Relaxed surfaces of NbMgCsO4 (F-43m)

Miller indices refer to the conventional cell with roughly a = 8.7 Å. A slab's termination, or an adsorbate's site, needn't be the most stable one. Unless it was free, the lattice is the bulk crystal's, which may come from another functional.

A (111) slab (3 Cs, 3 Mg, 3 Nb and 12 O atoms), relaxed in r2SCAN with the first 7 atoms held:
21
Lattice="6.133 0 0 -3.0665 5.3113 0 0 0 30.1509" pbc="T T F"
Mg 0 0 13.198
O 0 1.805 13.836
O -1.503 4.409 13.836
O 1.503 4.409 13.836
Nb 0 3.541 14.449
O 0 3.541 16.29
Cs 0 0 16.953
Mg 3.067 1.77 8.445
O 1.498 0.865 8.829
O 4.635 0.865 8.829
O 3.067 3.582 8.829
Nb 0 0 9.437
O 0 0 11.285
Cs 3.067 1.77 12.055
Mg 0 3.541 18.198
O 3.067 0.01 18.918
O 1.542 2.651 18.918
O 4.591 2.651 18.918
Nb 3.067 1.77 19.527
O 3.067 1.77 21.333
Cs 0 3.541 21.503

A (110) slab (4 Cs, 4 Mg, 4 Nb and 16 O atoms), relaxed in r2SCAN with the first 12 atoms held:
28
Lattice="6.133 0 0 0 8.6734 0 0 0 28.5857" pbc="T T F"
Cs 3.067 0 12.76
Nb 3.067 4.337 12.76
O 1.563 5.4 12.76
O 4.57 5.4 12.76
Mg 0 6.505 12.76
O 3.067 3.274 14.263
O 0 7.611 14.323
Nb 0 0 15.826
O 1.503 1.063 15.826
O 4.63 1.063 15.826
Mg 3.067 2.168 15.826
Cs 0 4.337 15.826
O 0 7.278 8.533
O 1.478 1.089 9.583
O 4.655 1.089 9.583
Cs 0 4.669 9.737
Nb 0 8.625 9.7
Mg 3.067 1.956 9.88
O 3.067 3.351 11.176
O 0 7.792 11.368
O 3.067 3.456 17.217
O 0 7.687 17.409
Mg 0 6.293 18.705
Cs 3.067 0.332 18.848
Nb 3.067 4.289 18.885
O 1.588 5.426 19.002
O 4.545 5.426 19.002
O 3.067 2.941 20.052

A (311) slab (8 Cs, 8 Mg, 8 Nb and 32 O atoms), relaxed in r2SCAN with the first 20 atoms held:
56
Lattice="10.6227 0 0 3.5409 11.7438 0 0 0 26.8405" pbc="T T F"
Nb 7.082 4.27 11.767
Nb 8.852 10.142 11.767
O 5.346 4.794 12.087
O 7.117 10.666 12.087
Mg 3.541 5.338 12.42
Mg 5.311 11.21 12.42
Cs 8.852 0.534 13.074
Cs 10.623 6.406 13.074
O 1.77 1.099 13.42
O 2.638 3.977 13.42
O 7.95 4.009 13.369
O 3.541 6.971 13.42
O 4.409 9.849 13.42
O 9.72 9.881 13.369
Nb 1.77 2.669 14.382
Nb 3.541 8.541 14.382
O 10.658 3.192 14.702
O 12.428 9.064 14.702
Mg 8.852 3.737 15.035
Mg 10.623 9.609 15.035
O 0.827 0.085 7.964
O 2.451 5.406 7.986
Cs 3.217 8.214 8.47
Nb 10.921 1.061 9.32
O 1.003 2.93 9.275
Nb 12.049 4.856 9.32
O 9.063 0.899 9.439
O 10.618 6.047 9.377
Mg 7.317 1.037 10.034
Mg 9.056 6.85 10.018
O 0.956 0.233 10.828
O 2.408 5.232 10.834
O 7.948 5.57 10.803
O 8.969 8.562 10.8
O 9.72 11.493 10.817
O 6.916 2.671 10.854
Cs 3.712 2.068 10.992
Cs 5.564 4.329 15.005
Cs 7.178 10.536 15.682
O 7.869 2.284 15.796
O 2.627 2.573 16.029
O 8.59 5.33 15.996
O 9.698 8.14 15.959
O 4.318 8.199 16.04
O 10.261 11.233 16.048
Nb 6.904 1.148 16.923
Nb 8.708 6.902 16.961
O 5.265 2.019 17.242
Mg 5.143 6.844 17.166
Mg 3.897 3.368 17.285
O 6.952 7.442 17.34
O 4.193 5.239 17.441
Cs 12.298 7.605 17.782
O 7.872 1.056 18.42
Cs 9.58 3.376 18.447
O 9.686 6.47 18.411
